Relaxed point defects in Ga3In2P3Te3 (Cm)

Each is one defect in a periodic cell, named by the atoms that it adds and removes. Nearby atoms may have rearranged, and its site needn't be the most stable one. Unless it was free, the lattice is the bulk crystal's, which may come from another functional.

One interstitial P atom (Ga15In10P16Te15, charge +3), loosely relaxed in r2SCAN:
56
Lattice="-9.409 0 6.7012 0 12.4065 0 -8.3755 6.2032 -6.8408" pbc="T T T"
Ga -8.368 10.399 -6.823
Ga -8.427 14.334 -6.758
P -8.999 17.494 -6.18
P -8.339 10.497 -4.473
P -8.235 6.182 -4.443
P -8.349 14.317 -4.41
Ga -5.91 6.209 -3.777
Ga -9.66 12.396 -3.764
In -9.519 8.378 -3.74
In -5.871 10.366 -3.697
In -5.863 14.424 -3.692
In -9.552 16.42 -3.573
Te -5.768 6.218 -1.094
Te -12.829 6.279 -1.094
Te -16.407 12.406 -1.1
Te -9.308 12.429 -1.078
Te -2.27 12.455 -1.022
Te -9.588 8.13 -0.913
Te -13.167 10.521 -0.916
Te -6.074 10.488 -0.859
Te -13.178 14.389 -0.912
Te -9.608 4.296 -0.785
Te -2.466 4.341 -0.825
Te -2.496 8.199 -0.846
Te -6.018 14.352 -0.84
Ga -14.231 8.271 -0.117
Ga -10.679 10.394 -0.133
Ga -10.678 14.426 -0.066
Ga -7.091 4.2 -0.006
Ga -7.112 8.23 -0.042
Ga -3.628 10.377 0.049
Ga -14.066 16.673 -0.024
Ga -3.572 2.177 0.077
P -10.491 6.214 2.078
P -3.391 6.234 2.113
P -6.908 12.499 2.065
P -14.192 8.174 2.233
P -10.659 10.443 2.226
P -14.035 12.398 2.162
P -14.177 4.246 2.3
P -7.097 4.323 2.343
P -7.119 8.175 2.327
P -10.627 14.382 2.285
P -3.58 1.988 2.401
P -3.595 10.49 2.399
In -8.17 10.48 2.78
Ga -11.838 12.417 2.802
In -8.145 2.07 3.011
In -11.68 4.206 3.027
Ga -8.386 6.239 3.025
In -11.708 8.21 2.989
In -4.627 4.265 3.08
In -4.633 8.214 3.058
Ga -4.833 12.43 3.071
Te -8.228 10.35 5.845
Te -8.339 1.951 5.877

One interstitial P atom (Ga15In10P16Te15, charge -1), loosely relaxed in r2SCAN:
56
Lattice="-9.409 0 6.7012 0 12.4065 0 -8.3755 6.2032 -6.8408" pbc="T T T"
P -8.179 6.231 -4.723
P -8.334 10.523 -4.505
P -8.378 14.36 -4.497
In -9.407 8.264 -3.85
Ga -9.665 12.422 -3.86
Ga -6.065 6.197 -3.767
In -5.851 10.415 -3.783
In -5.885 14.386 -3.776
In -9.4 16.629 -3.813
P -5.343 3.029 -1.549
Te -9.412 12.375 -1.164
Te -12.754 6.25 -1.099
Te -5.826 6.244 -1.068
Te -2.256 12.492 -1.084
Te -9.593 8.19 -0.978
Te -13.193 10.468 -0.995
Te -13.118 14.43 -1.002
Te -9.463 4.211 -0.946
Te -2.312 4.306 -0.901
Te -2.504 8.184 -0.861
Te -6.043 10.488 -0.924
Ga -17.687 10.528 -0.159
Ga -14.229 16.679 -0.19
Ga -3.731 2.063 -0.131
Ga -6.99 3.941 -0.086
Ga -14.208 8.223 -0.125
Ga -7.102 8.253 -0.135
Ga -10.734 10.38 -0.131
Ga -3.562 10.46 -0.066
Ga -10.642 14.448 -0.117
Ga -0.014 8.254 -0.006
Te -6.457 13.615 0.304
P -3.405 6.226 2.044
P -10.486 6.257 2.013
P -14.055 12.41 1.967
P -14.225 4.276 2.144
P -3.506 2.007 2.244
P -14.219 8.155 2.233
P -7.089 8.185 2.236
P -10.705 10.484 2.228
P -10.666 14.387 2.244
P -7.1 4.329 2.266
P -3.527 10.507 2.296
P -6.954 12.435 2.553
In -11.743 4.254 2.943
Ga -8.354 6.269 2.93
Ga -11.945 12.446 2.92
In -4.614 4.211 2.984
In -11.736 8.224 2.968
In -4.598 8.25 2.981
In -8.254 10.303 2.987
In -8.226 2.175 3.089
Ga -4.67 12.48 3.065
Te -7.972 6.329 5.648
Te -8.379 10.505 5.83
Te -8.337 2.014 5.926

One interstitial P atom (Ga15In10P16Te15, charge -3), loosely relaxed in r2SCAN:
56
Lattice="-9.409 0 6.7012 0 12.4065 0 -8.3755 6.2032 -6.8408" pbc="T T T"
Ga -8.321 10.349 -6.779
P -8.298 6.029 -5.225
P -8.398 14.292 -4.478
P -8.385 10.372 -4.422
Ga -6.254 6.242 -4.071
In -9.396 16.605 -3.885
In -5.892 10.39 -3.779
Ga -9.625 12.338 -3.745
In -5.921 14.438 -3.683
In -9.229 7.969 -3.617
P -7.337 6.713 -2.048
Te -12.872 6.156 -1.127
Te -9.386 4.4 -0.987
Te -2.219 12.443 -1.038
Te -9.357 12.495 -1.02
Te -13.104 14.406 -1.02
Te -16.663 8.093 -0.907
Te -2.531 8.192 -0.897
Te -6.068 10.49 -0.933
Te -13.323 10.607 -0.935
Te -2.411 4.203 -0.787
Te -6.03 14.17 -0.804
Te -10.02 8.386 -0.671
Te -5.326 5.811 -0.597
Ga -7.365 8.248 -0.294
Ga -14.151 8.253 -0.172
Ga -10.623 14.632 -0.108
Ga -14.276 16.575 -0.092
Ga -0.052 8.192 0.01
Ga -3.609 10.431 -0.041
Ga -10.862 10.636 0.032
Ga -3.562 2 0.095
Ga -6.983 4.031 0.105
P -10.579 6.173 2.033
P -14.122 12.45 2.021
P -3.357 6.128 2.128
P -7.179 8.086 2.099
P -6.995 12.365 2.117
P -14.231 8.15 2.157
P -14.293 4.285 2.272
P -3.588 10.431 2.313
P -10.739 14.384 2.271
P -3.494 1.897 2.439
P -7.172 4.146 2.448
P -10.752 10.559 2.366
Ga -8.422 6.176 2.898
In -11.751 8.237 2.904
In -4.692 8.151 2.903
In -11.792 4.21 3.047
In -8.182 10.283 2.981
Ga -4.848 12.395 3.006
Ga -12.03 12.472 2.998
In -8.264 1.924 3.072
In -4.623 4.131 3.066
Te -8.122 6.24 5.618
Te -8.375 10.426 5.845

One interstitial P atom (Ga15In10P16Te15, charge +2, atomic moments summing to 0.5 μB), loosely relaxed in r2SCAN:
56
Lattice="-9.409 0 6.7012 0 12.4065 0 -8.3755 6.2032 -6.8408" pbc="T T T"
Ga -8.377 10.385 -6.831
Ga -8.41 14.343 -6.746
P -8.852 17.466 -6.02
P -8.349 10.475 -4.479
P -8.359 14.281 -4.397
P -8.164 6.155 -4.296
In -9.498 8.334 -3.776
Ga -9.659 12.365 -3.766
Ga -5.868 6.207 -3.693
In -5.869 10.403 -3.715
In -5.865 14.399 -3.706
In -9.557 16.375 -3.561
Te -2.324 12.498 -1.152
Te -12.83 6.284 -1.106
Te -9.309 12.423 -1.074
Te -5.725 6.238 -1.012
Te -16.573 16.556 -0.962
Te -9.58 8.154 -0.925
Te -13.163 10.497 -0.943
Te -6.034 10.502 -0.867
Te -13.151 14.404 -0.928
Te -6.06 14.382 -0.855
Te -9.63 4.31 -0.78
Te -2.475 4.328 -0.831
Te -2.472 8.226 -0.84
Ga -14.234 8.263 -0.102
Ga -10.688 10.4 -0.113
Ga -10.667 14.425 -0.054
Ga -3.589 2.115 -0.012
Ga -7.11 4.22 -0.007
Ga -7.107 8.266 -0.04
Ga -3.555 10.453 0.005
Ga -14.057 16.674 -0.015
P -14.106 12.409 1.989
P -10.496 6.22 2.074
P -3.397 6.224 2.123
P -6.923 12.5 2.069
P -10.702 10.48 2.24
P -3.565 1.965 2.334
P -14.17 4.238 2.314
P -7.111 4.311 2.345
P -14.191 8.181 2.254
P -7.139 8.201 2.332
P -10.659 14.363 2.289
P -3.581 10.494 2.369
In -8.208 10.504 2.825
Ga -11.966 12.435 2.839
In -8.176 2.058 3.03
In -11.672 4.204 3.026
In -4.621 4.224 3.046
Ga -8.391 6.243 3.019
In -11.701 8.226 2.992
In -4.641 8.227 3.032
Ga -4.827 12.434 3.045
Te -8.044 6.195 5.725
Te -8.341 1.922 5.905

One interstitial P atom (Ga15In10P16Te15, charge -2, atomic moments summing to 0.5 μB), loosely relaxed in r2SCAN:
56
Lattice="-9.409 0 6.7012 0 12.4065 0 -8.3755 6.2032 -6.8408" pbc="T T T"
Ga -8.333 10.351 -6.78
P -8.349 6.105 -5.125
P -8.407 14.308 -4.467
P -8.386 10.394 -4.423
Ga -6.23 6.289 -4.071
In -5.886 10.405 -3.785
In -9.418 16.608 -3.843
In -9.322 8.043 -3.667
Ga -9.637 12.354 -3.74
In -5.92 14.448 -3.702
P -7.235 6.628 -1.997
Te -12.872 6.159 -1.133
Te -2.2 12.415 -1.061
Te -9.348 12.469 -1.029
Te -13.114 14.402 -1.008
Te -9.397 4.355 -0.948
Te -16.677 8.1 -0.9
Te -2.532 8.168 -0.883
Te -6.058 10.501 -0.936
Te -13.299 10.597 -0.946
Te -2.407 4.176 -0.832
Te -9.932 8.349 -0.784
Te -6.028 14.167 -0.83
Te -5.353 5.846 -0.477
Ga -7.295 8.253 -0.294
Ga -14.16 8.259 -0.192
Ga -10.632 14.581 -0.107
Ga -14.273 16.578 -0.098
Ga -3.555 1.974 0.043
Ga -0.053 8.178 0.021
Ga -3.595 10.418 -0.044
Ga -10.843 10.58 -0.009
Ga -7.002 3.992 0.14
P -10.561 6.192 2.033
P -14.122 12.459 2.003
P -3.374 6.148 2.142
P -7.178 8.109 2.128
P -14.227 8.173 2.14
P -7.005 12.378 2.12
P -14.297 4.305 2.263
P -3.59 10.439 2.312
P -10.755 10.533 2.332
P -10.739 14.378 2.265
P -3.529 1.905 2.392
P -7.184 4.145 2.474
Ga -8.416 6.186 2.925
In -11.758 8.228 2.931
In -4.697 8.174 2.926
In -11.791 4.216 3.001
In -8.208 10.315 2.973
Ga -4.856 12.393 3.002
Ga -12.027 12.46 2.972
In -8.275 1.928 3.087
In -4.633 4.141 3.063
Te -8.107 6.219 5.653
Te -8.374 10.408 5.854

One interstitial Te atom (Ga15In10P15Te16, charge -2), loosely relaxed in r2SCAN:
56
Lattice="-9.409 0 6.7012 0 12.4065 0 -8.3755 6.2032 -6.8408" pbc="T T T"
P -8.306 6.024 -5.24
P -8.364 10.401 -4.452
P -8.392 14.302 -4.483
Ga -6.151 6.178 -4.31
In -9.403 16.592 -3.865
In -9.32 8.053 -3.785
In -5.89 10.336 -3.762
Ga -9.596 12.357 -3.707
In -5.92 14.415 -3.732
Te -7.329 6.824 -2.081
Te -12.846 6.149 -1.156
Te -13.338 10.619 -0.956
Te -2.226 12.445 -1.029
Te -9.32 12.48 -0.98
Te -13.106 14.358 -1.026
Te -9.472 4.309 -0.94
Te -16.657 8.079 -0.897
Te -2.55 8.178 -0.904
Te -6.077 10.535 -0.911
Te -6.048 14.232 -0.861
Te -2.365 4.202 -0.83
Te -10.04 8.454 -0.716
Te -5.251 5.784 -0.24
Ga -14.13 8.26 -0.225
Ga -14.249 16.544 -0.171
Ga -7.458 8.427 -0.061
Ga -17.701 10.346 -0.107
Ga -10.651 14.545 -0.077
Ga -3.588 2.027 0.031
Ga -0.078 8.188 0.007
Ga -3.61 10.423 -0.049
Ga -10.898 10.676 0.048
Ga -7.04 4.045 0.145
P -10.548 6.172 2.024
P -14.124 12.402 2.034
P -14.196 8.131 2.1
P -6.993 12.364 2.109
P -14.236 4.228 2.189
P -3.317 6.131 2.157
P -7.181 8.109 2.244
P -3.578 10.434 2.303
P -10.745 14.352 2.29
P -3.528 1.91 2.381
P -10.767 10.554 2.376
P -7.204 4.117 2.492
Ga -8.426 6.15 2.947
In -11.735 8.22 2.904
In -4.652 8.156 2.91
In -4.647 4.15 3.038
In -11.753 4.199 3.013
In -8.217 10.327 2.996
Ga -4.846 12.383 2.994
Ga -12.044 12.455 3.024
In -8.278 1.895 3.095
Te -8.109 6.247 5.651
Te -8.367 10.409 5.832

One interstitial Te atom (Ga15In10P15Te16, charge -1, atomic moments summing to 0.6 μB), loosely relaxed in r2SCAN:
56
Lattice="-9.409 0 6.7012 0 12.4065 0 -8.3755 6.2032 -6.8408" pbc="T T T"
P -8.349 6.09 -5.132
P -8.387 10.402 -4.456
P -8.417 14.306 -4.475
Ga -6.098 6.189 -4.363
In -9.386 8.104 -3.753
In -5.9 10.34 -3.777
In -9.437 16.585 -3.83
Ga -9.621 12.352 -3.732
In -5.934 14.417 -3.75
Te -7.208 6.67 -2.105
Te -12.852 6.156 -1.176
Te -2.223 12.429 -1.055
Te -9.32 12.452 -1.019
Te -13.116 14.34 -1.018
Te -2.406 4.196 -0.869
Te -9.464 4.276 -0.912
Te -16.675 8.1 -0.91
Te -2.534 8.166 -0.904
Te -6.063 10.51 -0.923
Te -13.298 10.612 -0.946
Te -6.041 14.305 -0.875
Te -9.933 8.371 -0.797
Ga -14.142 8.265 -0.25
Ga -14.232 16.539 -0.188
Te -5.261 5.974 -0.117
Ga -17.745 10.355 -0.113
Ga -3.598 10.41 -0.056
Ga -10.655 14.505 -0.087
Ga -3.573 2.007 0.002
Ga -0.071 8.187 0.015
Ga -7.346 8.361 -0.039
Ga -10.844 10.592 0.002
Ga -7.02 4.096 0.186
P -10.529 6.181 2.021
P -14.138 12.404 2.018
P -14.191 8.148 2.073
P -7.012 12.375 2.095
P -14.226 4.22 2.162
P -3.38 6.136 2.178
P -7.211 8.162 2.317
P -3.591 10.436 2.297
P -10.768 10.525 2.339
P -10.743 14.336 2.273
P -3.555 1.91 2.355
P -7.206 4.139 2.521
In -11.738 8.206 2.911
In -4.684 8.183 2.948
In -11.744 4.194 2.971
Ga -8.426 6.174 2.987
In -8.252 10.383 3.036
Ga -12.046 12.436 2.987
Ga -4.863 12.382 2.979
In -8.283 1.908 3.083
In -4.657 4.131 3.083
Te -8.101 6.228 5.685
Te -8.368 10.425 5.889

One interstitial Ga atom (Ga16In10P15Te15, charge +3), relaxed in r2SCAN:
56
Lattice="-9.409 0 6.7012 0 12.4065 0 -8.3755 6.2032 -6.8408" pbc="T T T"
P -8.209 6.206 -4.69
P -8.36 10.457 -4.469
P -8.359 14.36 -4.47
Ga -6.043 6.207 -3.937
In -9.42 8.214 -3.769
In -5.859 10.412 -3.758
Ga -9.536 12.408 -3.792
In -5.86 14.406 -3.753
In -9.418 16.602 -3.771
Te -12.868 6.204 -1.115
Te -5.94 6.2 -1.084
Te -9.326 12.404 -1.111
Te -2.373 4.092 -0.96
Te -2.369 8.316 -0.957
Te -2.206 12.409 -1.024
Te -9.621 4.261 -0.919
Te -9.619 8.139 -0.919
Te -13.167 10.487 -0.922
Te -6.07 10.493 -0.895
Te -13.17 14.326 -0.921
Te -6.079 14.317 -0.892
Ga -14.252 8.217 -0.161
Ga -14.252 16.597 -0.162
Ga -17.667 10.408 -0.1
Ga -10.68 10.392 -0.087
Ga -17.662 14.406 -0.101
Ga -10.68 14.414 -0.087
Ga -3.647 1.929 0.028
Ga -7.191 4.08 0.013
Ga -7.186 8.325 0.008
Ga -3.644 10.481 0.032
Ga -3.564 6.204 0.08
P -10.46 6.207 1.983
P -14.07 12.411 2
P -6.957 12.411 2.067
P -14.236 4.245 2.197
P -14.232 8.168 2.197
P -7.145 4.246 2.338
P -7.142 8.164 2.334
P -10.679 10.48 2.273
P -10.679 14.338 2.274
P -3.544 1.92 2.361
P -3.444 6.206 2.386
P -3.543 10.493 2.364
In -11.737 4.214 2.774
In -11.736 8.198 2.781
In -8.196 1.98 3.017
Ga -8.382 6.207 2.991
In -8.195 10.429 3.008
Ga -11.969 12.409 2.951
Ga -4.86 12.411 3.041
In -4.706 4.061 3.102
In -4.705 8.35 3.104
Te -7.998 6.203 5.681
Te -8.374 1.927 5.876
Te -8.37 10.478 5.866

One interstitial Ga atom (Ga16In10P15Te15, charge +1), loosely relaxed in r2SCAN:
56
Lattice="-9.409 0 6.7012 0 12.4065 0 -8.3755 6.2032 -6.8408" pbc="T T T"
P -8.367 10.49 -4.466
P -8.364 14.328 -4.47
P -8.211 6.204 -4.316
In -5.857 10.412 -3.754
Ga -9.658 12.412 -3.763
In -5.854 14.403 -3.757
In -9.502 8.313 -3.743
In -9.5 16.501 -3.741
Ga -5.952 6.204 -3.577
Te -12.811 6.204 -1.151
Te -9.273 12.405 -1.074
Te -13.155 10.493 -0.96
Te -2.189 12.403 -1.024
Te -9.608 4.237 -0.89
Te -2.541 4.271 -0.869
Te -5.715 6.201 -0.92
Te -2.538 8.137 -0.873
Te -9.61 8.166 -0.894
Te -6.049 10.466 -0.894
Te -13.152 14.313 -0.95
Te -6.048 14.346 -0.899
Ga -14.171 8.2 -0.099
Ga -10.69 10.428 -0.1
Ga -10.684 14.382 -0.093
Ga -14.166 16.608 -0.104
Ga -3.57 2.008 -0.039
Ga -7.126 4.174 -0.043
Ga -0.1 4.301 0.033
Ga -0.096 8.116 0.029
Ga -7.126 8.229 -0.042
Ga -3.572 10.396 -0.034
Ga -16.202 6.202 0.475
P -10.508 6.2 2.034
P -14.044 12.407 2.016
P -6.913 12.41 2.035
P -3.373 6.208 2.093
P -3.571 1.951 2.315
P -14.211 4.251 2.262
P -7.11 4.267 2.304
P -7.113 8.142 2.307
P -14.213 8.16 2.267
P -10.686 10.472 2.251
P -3.572 10.458 2.32
P -10.682 14.333 2.256
In -8.186 10.41 2.848
In -8.184 2.001 2.857
In -11.707 4.182 2.965
In -4.613 4.211 3.019
Ga -8.398 6.203 2.972
In -11.708 8.216 2.962
In -4.615 8.197 3.026
Ga -11.935 12.401 2.965
Ga -4.812 12.408 3.01
Te -8.282 2.187 5.748
Te -8.064 6.207 5.7
Te -8.278 10.225 5.739

One interstitial In atom (Ga15In11P15Te15, charge +3), loosely relaxed in r2SCAN:
56
Lattice="-9.409 0 6.7012 0 12.4065 0 -8.3755 6.2032 -6.8408" pbc="T T T"
Ga -8.423 10.443 -6.757
Ga -8.428 14.266 -6.758
In -8.383 6.155 -6.688
P -8.336 10.436 -4.424
P -8.338 14.277 -4.425
P -8.222 6.154 -4.231
Ga -5.919 6.152 -3.689
In -5.835 10.346 -3.723
Ga -9.647 12.357 -3.745
In -5.838 14.362 -3.721
In -9.508 8.313 -3.645
In -9.508 16.401 -3.648
Te -12.794 6.152 -1.116
Te -16.399 12.356 -1.114
Te -9.256 12.357 -1.063
Te -2.496 12.352 -1.11
Te -5.695 6.151 -1.015
Te -13.127 10.442 -0.923
Te -6.052 10.397 -0.871
Te -13.135 14.269 -0.914
Te -6.054 14.307 -0.868
Te -9.598 4.232 -0.842
Te -2.471 4.228 -0.843
Te -9.596 8.074 -0.84
Te -2.48 8.074 -0.84
Ga -10.645 10.354 -0.101
Ga -10.647 14.358 -0.1
Ga -7.099 4.157 -0.045
Ga -7.094 8.143 -0.04
Ga -14.043 8.17 -0.047
Ga -14.051 16.543 -0.043
Ga -3.626 2.081 0.059
Ga -3.629 10.223 0.063
P -14.059 12.356 2.021
P -6.876 12.356 2.019
P -10.485 6.155 2.06
P -3.367 6.156 2.121
P -14.18 4.199 2.288
P -7.088 4.23 2.312
P -14.179 8.105 2.283
P -7.087 8.076 2.318
P -10.651 10.402 2.255
P -10.647 14.313 2.254
P -3.556 1.908 2.384
P -3.559 10.402 2.388
In -8.144 1.947 2.807
In -8.147 10.357 2.807
Ga -11.89 12.358 2.778
In -11.68 4.151 2.996
Ga -8.378 6.153 3.001
In -11.681 8.155 3.001
Ga -4.805 12.36 3.038
In -4.609 4.175 3.058
In -4.608 8.132 3.067
Te -8.119 2.163 5.742
Te -8.127 10.144 5.745

One interstitial In atom (Ga15In11P15Te15, charge +1), relaxed in r2SCAN:
56
Lattice="-9.409 0 6.7012 0 12.4065 0 -8.3755 6.2032 -6.8408" pbc="T T T"
P -8.313 6.185 -4.833
P -8.381 10.446 -4.487
P -8.364 14.361 -4.498
P -11.765 12.442 -4.313
Ga -6.159 6.23 -4.021
In -9.459 8.188 -3.804
In -5.883 10.388 -3.769
In -5.874 14.409 -3.797
In -9.454 16.593 -3.782
Ga -9.525 12.417 -3.737
Te -6.114 6.314 -1.318
Te -2.15 3.879 -1.186
Te -12.85 6.149 -1.148
Te -9.268 12.342 -1.055
Te -2.202 12.308 -1.046
Te -9.575 4.186 -0.926
Te -9.678 8.143 -0.941
Te -2.513 8.061 -0.852
Te -6.041 10.493 -0.906
Te -13.186 14.317 -0.932
Te -6.052 14.328 -0.945
Te -13.205 10.464 -0.818
Ga -14.281 16.571 -0.176
Ga -14.181 8.156 -0.126
Ga -7.232 8.344 -0.053
Ga -17.61 10.373 -0.122
Ga -10.702 10.376 -0.055
Ga -10.67 14.355 -0.142
Ga -3.595 1.904 -0.03
Ga -7.072 4.147 -0.002
Ga -0.029 8.197 -0.006
Ga -3.578 10.323 -0.037
In -4.213 4.998 0.426
P -10.512 6.278 1.957
P -14.081 12.395 1.999
P -6.976 12.413 2.065
P -14.275 4.264 2.171
P -14.236 8.144 2.212
P -10.708 14.316 2.209
P -3.578 1.942 2.341
P -7.147 8.148 2.286
P -10.691 10.458 2.297
P -3.567 10.474 2.312
P -7.183 4.256 2.361
In -11.741 4.219 2.647
In -8.235 1.99 3.001
Ga -8.438 6.203 2.971
In -11.761 8.208 2.984
In -8.198 10.408 2.985
Ga -11.977 12.392 2.951
Ga -4.854 12.402 2.992
In -4.694 8.328 3.084
In -4.726 4.1 3.219
Te -8.038 6.233 5.662
Te -8.386 10.444 5.837
Te -8.28 1.893 5.872

P in place of one In atom (Ga15In9P16Te15, charge +2), relaxed in r2SCAN:
55
Lattice="-9.409 0 6.7012 0 12.4065 0 -8.3755 6.2032 -6.8408" pbc="T T T"
P -8.125 6.257 -4.686
P -8.329 10.464 -4.474
P -8.398 14.373 -4.476
In -9.451 8.234 -3.811
Ga -9.61 12.406 -3.767
In -5.9 14.412 -3.761
In -9.41 16.663 -3.768
Ga -6.008 6.183 -3.698
In -5.822 10.408 -3.716
Te -12.86 6.16 -1.173
Te -5.745 6.169 -1.01
Te -2.566 8.071 -0.96
Te -13.151 10.487 -1.018
Te -9.34 12.332 -1.009
Te -2.191 12.375 -1.017
Te -9.652 4.227 -0.869
Te -2.44 4.216 -0.857
Te -16.622 8.107 -0.88
Te -9.595 8.077 -0.949
Te -6.061 10.462 -0.878
Te -13.185 14.335 -0.927
Te -6.089 14.34 -0.896
Ga -3.6 1.993 -0.063
Ga -7.179 4.173 -0.052
Ga -14.083 8.222 -0.145
Ga -7.126 8.206 -0.078
Ga -10.727 10.269 -0.116
Ga -17.743 10.354 -0.127
Ga -14.262 16.594 -0.142
Ga -0.027 8.181 -0.001
Ga -3.589 10.377 -0.028
Ga -10.702 14.371 -0.048
P -14.078 12.409 1.996
P -3.336 6.296 2.073
P -7.037 12.399 2.064
P -14.244 4.253 2.22
P -10.706 6.504 2.162
P -3.592 1.967 2.29
P -7.218 4.315 2.303
P -13.927 8.159 2.3
P -7.085 8.166 2.283
P -10.797 10.234 2.317
P -3.535 10.497 2.32
P -10.684 14.337 2.315
In -4.659 4.259 2.904
In -11.803 4.209 2.99
Ga -8.423 6.324 2.998
P -11.755 8.261 2.991
In -8.195 10.349 3.039
Ga -12.016 12.38 3.021
Ga -4.88 12.417 2.959
In -8.181 2.016 3.061
In -4.589 8.261 3.066
Te -8.062 6.193 5.669
Te -8.393 10.445 5.882

P in place of one In atom (Ga15In9P16Te15, charge +1, atomic moments summing to 0.6 μB), relaxed in r2SCAN:
55
Lattice="-9.409 0 6.7012 0 12.4065 0 -8.3755 6.2032 -6.8408" pbc="T T T"
Ga -8.416 14.406 -6.775
P -8.126 6.25 -4.691
P -8.324 10.47 -4.488
P -8.352 14.379 -4.425
In -9.44 8.236 -3.824
Ga -9.603 12.417 -3.775
In -9.406 16.66 -3.758
Ga -5.993 6.205 -3.733
In -5.807 10.383 -3.731
In -5.868 14.411 -3.727
Te -12.872 6.168 -1.16
Te -9.317 12.361 -1.052
Te -5.751 6.177 -1.028
Te -9.595 8.106 -0.97
Te -13.169 10.476 -1.002
Te -2.195 12.342 -1.038
Te -9.637 4.241 -0.868
Te -2.447 4.203 -0.879
Te -16.66 8.124 -0.916
Te -6.025 10.448 -0.884
Te -13.177 14.339 -0.936
Te -6.063 14.343 -0.87
Te -2.568 7.998 -0.61
Ga -10.713 10.316 -0.152
Ga -3.57 1.971 -0.054
Ga -14.138 8.212 -0.148
Ga -7.126 8.214 -0.083
Ga -17.747 10.379 -0.145
Ga -10.69 14.38 -0.069
Ga -14.274 16.589 -0.144
Ga -7.159 4.178 -0.044
Ga -3.554 10.335 0.018
P -14.075 12.408 2.006
P -3.359 6.26 2.113
P -10.706 6.491 2.058
P -7.035 12.396 2.076
P -14.236 4.251 2.219
P -13.956 8.152 2.24
P -10.793 10.245 2.231
P -3.587 1.958 2.303
P -7.223 4.324 2.308
P -7.098 8.162 2.276
P -10.691 14.341 2.295
P -3.545 10.512 2.36
In -8.194 2.021 3.035
In -4.67 4.234 2.957
In -11.772 4.25 2.952
Ga -8.479 6.325 2.978
P -11.777 8.267 2.982
In -8.233 10.347 3.008
Ga -11.985 12.348 2.976
Ga -4.883 12.418 2.984
In -4.6 8.261 3.055
Te -8.086 6.227 5.665
Te -8.395 10.437 5.866

Te in place of one Ga atom (Ga14In10P15Te16, charge +3), relaxed in r2SCAN:
55
Lattice="-9.409 0 6.7012 0 12.4065 0 -8.3755 6.2032 -6.8408" pbc="T T T"
P -8.249 6.205 -4.8
P -8.447 10.457 -4.559
P -8.447 14.354 -4.56
Ga -9.743 12.406 -4.068
In -9.472 8.244 -3.75
In -5.985 10.454 -3.716
In -5.987 14.359 -3.717
In -9.468 16.568 -3.748
Te -6.053 6.207 -3.602
Te -9.423 12.413 -1.356
Te -12.796 6.198 -1.16
Te -16.365 12.398 -1.126
Te -2.211 12.406 -1.082
Te -2.42 4.19 -0.915
Te -9.463 4.327 -0.898
Te -9.458 8.087 -0.896
Te -2.416 8.203 -0.921
Te -13.1 10.441 -0.915
Te -6.043 10.436 -0.863
Te -13.111 14.363 -0.91
Te -6.065 14.378 -0.866
Te -5.214 6.205 -0.191
Ga -14.229 8.177 -0.241
Ga -14.235 16.631 -0.234
Ga -3.566 1.987 -0.06
Ga -10.583 10.359 -0.137
Ga -3.549 10.406 -0.054
Ga -10.592 14.46 -0.141
Ga -7.014 4.193 0.143
Ga -7.01 8.222 0.145
P -10.498 6.203 2.013
P -14.14 12.407 1.994
P -6.981 12.397 2.044
P -14.205 4.17 2.148
P -14.203 8.239 2.138
P -3.787 6.198 2.15
P -10.702 10.497 2.216
P -10.702 14.317 2.214
P -3.562 1.913 2.305
P -3.558 10.483 2.312
P -7.24 4.191 2.457
P -7.239 8.212 2.461
In -11.667 4.184 2.94
In -11.668 8.223 2.935
Ga -12.003 12.407 2.902
In -8.255 1.92 3.025
In -8.259 10.479 3.043
Ga -4.86 12.402 2.984
In -4.783 4.025 3.109
Ga -8.433 6.202 3.066
In -4.782 8.369 3.114
Te -8.342 1.883 5.88
Te -8.352 10.514 5.898
Ga -9.359 4.156 6.64
Ga -9.357 8.233 6.638

Te in place of one In atom (Ga15In9P15Te16, charge +3), loosely relaxed in r2SCAN:
55
Lattice="-9.409 0 6.7012 0 12.4065 0 -8.3755 6.2032 -6.8408" pbc="T T T"
Ga -8.402 14.337 -6.672
P -8.178 6.25 -4.74
P -8.337 10.494 -4.515
P -8.245 14.444 -4.346
Ga -6.07 6.169 -3.774
In -9.422 8.257 -3.825
In -5.847 10.452 -3.755
Ga -9.426 12.489 -3.74
In -5.766 14.432 -3.697
In -9.413 16.69 -3.715
Te -12.918 6.18 -1.163
Te -5.817 6.16 -1.088
Te -13.155 10.534 -1.133
Te -9.625 8.1 -0.987
Te -2.198 12.2 -1.012
Te -9.308 12.384 -1.05
Te -2.478 4.111 -0.911
Te -6.01 10.399 -0.897
Te -13.23 14.318 -0.876
Te -6.072 14.29 -0.874
Te -9.671 4.245 -0.823
Ga -14.187 8.267 -0.274
Ga -10.72 10.331 -0.245
Ga -3.57 1.867 -0.09
Ga -7.168 4.136 -0.091
Te -2.699 7.673 -0.081
Ga -7.154 8.199 -0.101
Ga -10.722 14.377 -0.052
Ga -14.328 16.594 -0.135
Ga -3.609 10.24 0.127
P -10.568 6.302 1.906
P -14.033 12.423 1.989
P -6.996 12.425 2.048
P -14.169 8.181 2.132
P -10.685 10.411 2.15
P -14.214 4.279 2.217
P -3.235 6.527 2.209
P -3.538 1.996 2.255
P -7.161 4.311 2.255
P -7.1 8.163 2.262
P -10.667 14.322 2.304
P -3.547 10.594 2.426
In -4.631 4.262 2.769
In -11.743 4.193 2.928
In -8.17 2.024 3.024
Ga -8.405 6.275 2.95
In -8.155 10.379 3.016
Ga -11.968 12.377 3.001
Ga -4.876 12.514 2.995
Te -11.781 8.283 3.112
In -4.685 8.442 3.173
Te -8.124 6.204 5.65
Te -8.335 1.898 5.894
Te -8.469 10.384 5.868
Ga -9.409 4.159 6.665
